Crystal record: CaZn2BiSb (Pmmm)

This crystal was modelled from CaZn2PAs (P2/m; itself a randomly generated crystal) by replacing As by Sb, then replacing P by Bi.

Method
PBEsol: plane-wave DFT (VASP), gave the structure
PET-OMAD-S: machine-learned potential, relaxed for itself

Computing times, on virtual CPUs of a shared server
Method | k-points | One run
PBEsol (VASP) | 8×11×7 | 2.8 min on 2 CPUs
LAK (VASP) | 8×11×7 | 11 min on 4 CPUs
PET-OMAD-S | n/a | under 1 s on 1 CPU
One run is the wall time to compute the 5-atom cell from scratch, at fixed geometry with those k-points, plus any analysis of its bands, orbitals and charges, which differs between methods.

A machine-learned potential finds that this structure, once disturbed, distorts and gains at least 230 meV per atom. The density of states is a broadened average over interpolated bands, and can be 20% or more from the value at the Fermi level itself.

Structure
data_CaZn2BiSb
_symmetry_space_group_name_H-M 'Pmmm'
_symmetry_Int_Tables_number 47
_cell_length_a 4.332
_cell_length_b 5.439
_cell_length_c 5.969
_cell_angle_alpha 90
_cell_angle_beta 90
_cell_angle_gamma 90
loop_
_atom_site_label
_atom_site_fract_x
_atom_site_fract_y
_atom_site_fract_z
Bi1 0 0.5 0.5
Ca1 0 0.5 0
Zn1 0.5 0.2145 0.5
Sb1 0.5 0 0

Properties
Property | PBEsol | PET-OMAD-S
Formation energy (eV/atom) | −0.029 | −0.036
Volume per atom (Å³) | 28.12 | 28.16
Density of states at E_F (states/eV per atom) | 0.40 | n/a
Highest phonon at Γ (cm⁻¹) | n/a | 262

It has no band gap in PBEsol, and the states at the Fermi level are mainly Sb p and Bi p.

Stability
At 0 K, local-orbital PBEsol in the program SIESTA finds it unstable, with imaginary vibration at the zone centre (down to 69i cm⁻¹).